Relaxed structures from a DFT study of a free-standing (011) film of 8 cation layers cut from polar orthorhombic (Pca21) HfO2; polar axis c, with 4 H2O taken up on each face and 1 × (H⁺ taken off on the positive face and H⁺ added on the negative face) per 37 Å² cell

They can include metastable forms, forms that only their symmetry keeps from distorting, and reference structures, such as a clean host or a free molecule. Many lattices were held, and may come from another functional. Learned potentials proposed many of the starting structures, and made any amorphous part.

A film (16 H, 16 Hf and 40 O atoms), relaxed in r2SCAN+rVV10:
72
Lattice="5.2247 0 0 0 7.1084 0 0 0 31.8" pbc="T T F"
H 4.132 3.541 7.019
H 1.344 3.974 6.999
O 2.226 4.375 7.153
H 2.017 5.33 7.214
O 4.935 3.775 7.502
H 4.578 5.401 7.598
O 4.374 6.347 7.848
H 2.163 0.668 7.937
H 3.383 6.452 7.972
O 1.86 6.884 8.161
H 2.769 4.297 8.805
O 4.023 1.591 9.247
Hf 0.248 0.127 9.469
O 1.353 1.942 9.518
Hf 5.158 3.358 9.492
O 3.234 4.289 9.68
O 0.728 5.162 10.022
Hf 2.826 1.689 10.991
O 3.947 6.866 10.98
O 1.343 0.148 11.311
Hf 2.403 5.356 11.281
O 4.551 2.783 11.436
O 1.913 3.341 11.884
O 3.86 5.122 12.815
Hf 5.018 7.008 12.87
O 3.271 1.014 13.093
Hf 0.196 3.557 13.073
O 1.248 5.447 13.1
O 0.663 1.546 13.698
O 3.996 3.339 14.613
Hf 2.801 5.196 14.673
Hf 2.453 1.754 14.785
O 1.393 3.637 14.901
O 4.553 6.366 14.878
O 1.954 6.878 15.436
O 3.852 1.56 16.379
Hf 5.062 3.399 16.472
Hf 0.181 7.099 16.556
O 1.245 1.844 16.672
O 3.306 4.575 16.676
O 0.684 5.105 17.186
O 3.986 6.879 18.126
Hf 2.791 1.636 18.238
Hf 2.427 5.292 18.339
O 1.381 0.056 18.44
O 4.56 2.777 18.478
O 1.938 3.321 18.984
O 3.895 5.099 19.897
Hf 5.06 6.963 19.934
O 3.307 0.989 20.239
Hf 0.164 3.477 20.222
O 1.24 5.37 20.235
O 0.711 1.502 20.747
O 3.903 3.246 21.66
Hf 2.828 5.026 21.667
Hf 2.432 1.764 21.926
O 1.425 3.584 22.036
O 4.587 6.311 21.993
H 0.971 6.588 22.366
O 1.937 6.766 22.457
H 4.335 7.037 22.606
O 3.762 1.286 23.517
H 0.674 4.003 23.48
H 0.018 1.56 23.694
O 1.026 1.611 23.884
O 3.193 4.915 23.923
H 1.251 0.702 24.126
H 3.441 0.654 24.169
H 4.048 4.514 24.231
O 0.473 4.183 24.442
H 2.432 4.57 24.42
H 0.577 3.289 24.801

A film (16 H, 16 Hf and 40 O atoms), relaxed in r2SCAN+rVV10:
72
Lattice="5.2247 0 0 0 7.1084 0 0 0 33" pbc="T T F"
H 4.116 3.541 7.002
H 1.33 3.973 6.977
O 2.212 4.372 7.13
H 2.005 5.327 7.195
O 4.92 3.773 7.482
H 4.565 5.393 7.585
O 4.361 6.339 7.836
H 2.151 0.661 7.914
H 3.37 6.446 7.959
O 1.848 6.879 8.141
H 2.757 4.29 8.788
O 4.013 1.587 9.227
Hf 0.237 0.123 9.451
O 1.343 1.939 9.498
Hf 5.148 3.354 9.472
O 3.221 4.28 9.662
O 0.717 5.157 10.005
Hf 2.816 1.687 10.97
O 3.937 6.862 10.96
O 1.333 0.144 11.292
Hf 2.393 5.352 11.262
O 4.542 2.778 11.416
O 1.904 3.336 11.868
O 3.849 5.119 12.794
Hf 5.008 7.003 12.85
O 3.261 1.009 13.071
Hf 0.185 3.554 13.053
O 1.237 5.443 13.08
O 0.651 1.543 13.677
O 3.984 3.337 14.592
Hf 2.79 5.193 14.654
Hf 2.44 1.75 14.759
O 1.382 3.633 14.88
O 4.545 6.357 14.858
O 1.944 6.876 15.411
O 3.844 1.553 16.35
Hf 5.048 3.401 16.452
Hf 0.174 7.088 16.537
O 1.23 1.838 16.651
O 3.29 4.574 16.658
O 0.676 5.099 17.171
O 3.98 6.864 18.099
Hf 2.776 1.634 18.189
Hf 2.422 5.275 18.337
O 1.377 0.04 18.425
O 4.533 2.803 18.448
O 1.917 3.31 18.966
O 3.846 5.116 19.926
Hf 5.044 6.943 19.914
O 3.305 1.003 20.158
Hf 0.136 3.475 20.208
O 1.202 5.354 20.253
O 0.681 1.493 20.706
O 3.886 3.256 21.637
Hf 2.768 5.029 21.725
Hf 2.457 1.739 21.811
O 1.404 3.513 22.036
O 4.491 6.392 21.983
H 0.882 6.652 22.4
O 1.848 6.825 22.467
H 4.29 7.062 22.668
H 0.419 3.318 23.445
O 3.475 1.368 23.586
O 3.221 4.892 23.874
H 3.063 0.704 24.148
H 4.567 2.403 24.14
H 3.953 4.248 24.101
O 5.173 3.184 24.302
H 2.54 4.874 24.604
H 0.844 4.07 25.433
O 1.471 4.725 25.82
H 0.94 5.499 26.023

A film (16 H, 16 Hf and 40 O atoms), relaxed in r2SCAN+rVV10:
72
Lattice="5.2247 0 0 0 7.1084 0 0 0 33.5" pbc="T T F"
H 4.121 3.543 6.998
H 1.33 3.981 6.982
O 2.212 4.381 7.134
H 2.004 5.336 7.193
O 4.921 3.781 7.483
H 4.563 5.407 7.579
O 4.359 6.352 7.829
H 2.151 0.674 7.928
H 3.367 6.457 7.954
O 1.847 6.889 8.148
H 2.752 4.304 8.784
O 4.005 1.597 9.228
Hf 0.23 0.133 9.451
O 1.335 1.948 9.499
Hf 5.14 3.364 9.474
O 3.216 4.295 9.659
O 0.71 5.167 10.003
Hf 2.808 1.695 10.971
O 3.93 6.871 10.961
O 1.326 0.153 11.293
Hf 2.386 5.361 11.261
O 4.532 2.79 11.417
O 1.895 3.346 11.865
O 3.841 5.128 12.796
Hf 5.001 7.012 12.851
O 3.254 1.019 13.072
Hf 0.177 3.563 13.054
O 1.229 5.451 13.08
O 0.644 1.552 13.676
O 3.976 3.346 14.594
Hf 2.781 5.201 14.655
Hf 2.433 1.758 14.76
O 1.374 3.642 14.881
O 4.537 6.366 14.86
O 1.936 6.885 15.412
O 3.836 1.561 16.352
Hf 5.04 3.409 16.453
Hf 0.165 7.095 16.539
O 1.221 1.846 16.653
O 3.282 4.583 16.659
O 0.669 5.107 17.172
O 3.973 6.872 18.101
Hf 2.769 1.641 18.191
Hf 2.413 5.282 18.339
O 1.369 0.047 18.428
O 4.523 2.813 18.45
O 1.909 3.318 18.968
O 3.836 5.126 19.931
Hf 5.037 6.951 19.918
O 3.298 1.012 20.159
Hf 0.126 3.483 20.209
O 1.191 5.359 20.256
O 0.673 1.503 20.708
O 3.877 3.263 21.638
Hf 2.758 5.038 21.729
Hf 2.448 1.747 21.813
O 1.396 3.522 22.042
O 4.481 6.399 21.99
H 0.877 6.663 22.406
O 1.842 6.836 22.458
H 4.283 7.063 22.681
H 0.43 3.321 23.437
O 3.447 1.392 23.6
O 3.22 4.902 23.88
H 4.558 2.419 24.125
H 3.991 4.291 24.072
H 3.053 0.712 24.157
O 5.173 3.194 24.291
H 2.575 4.767 24.627
H 0.958 3.819 25.477
O 1.628 4.386 25.931
H 2.112 3.8 26.518
